Trigonal Mn5Al2 from first principles

Mn5Al2 was derived from Fe5Al2 (R-3m; itself a constructed crystal) by replacing Fe by Mn.

Structure relaxed by PBEsol in the program VASP. Also run on that structure: r2SCAN (VASP). Relaxed separately: the machine-learned potential SevenNet-0.

Computing times, on virtual CPUs of a shared Intel Xeon server
Method | k-points | One run
PBEsol (VASP) | 10×10×10 | not given
r2SCAN (VASP) | 10×10×10 | not given
SevenNet-0 | n/a | under 1 s on 1 CPU
PBEsol+DMFT (w2dynamics) | 10×10×10 | 16 min on 8 CPUs
One run is the wall time to compute the 7-atom cell from scratch, at fixed geometry with those k-points, plus any analysis of its bands, orbitals and charges, which differs between methods. DMFT's k-points and times are for primitive cells, which can have fewer atoms, and one run covers its bands and all the iterations of its loop.

The formation energy's elemental references include antiferromagnetic fcc Mn. The density of states is a broadened average over interpolated bands, and can be 20% or more from the value at the Fermi level itself. Bulk Mn5Al2 was computed with parallel spins. At its relaxed geometry under PBEsol, one antiparallel start ends within 15 meV per magnetic atom, so the true order is left open.

The crystal is trigonal (R-3m). Its primitive cell in POSCAR format:
Mn5Al2
1.0
-3.9912 0 0
1.9956 -3.4565 0
1.9956 1.1522 5.7577
Al Mn
2 5
Direct
0.8515 0.4257 0.2772
0.1485 0.5743 0.7228
0 0 0
0.2962 0.1481 0.4443
0.7038 0.8519 0.5557
0.5699 0.285 0.8549
0.4301 0.715 0.1451

At 0 K, SevenNet-0 finds a vibration that is very soft or unstable.

Property | Method and value
Formation energy (eV/atom) | SevenNet-0 gives −0.133
Spin moment per atom (μB) | r2SCAN gives 1.25
Volume per atom (Å³) | SevenNet-0 gives 11.87
Bulk modulus (GPa) | SevenNet-0 gives 122
Density of states at E_F (states/eV per atom) | r2SCAN gives 0.83

Dynamical mean-field theory (PBEsol+DMFT in w2dynamics; U = 6 eV and J = 0.76 eV on Mn d) describes the paramagnet at 600 K. Such results depend on U and J. The paramagnet is a metal whose carriers scatter off the localised d electrons of Mn, so no mass enhancement is given. It has unscreened d moments of up to 2.0 μB.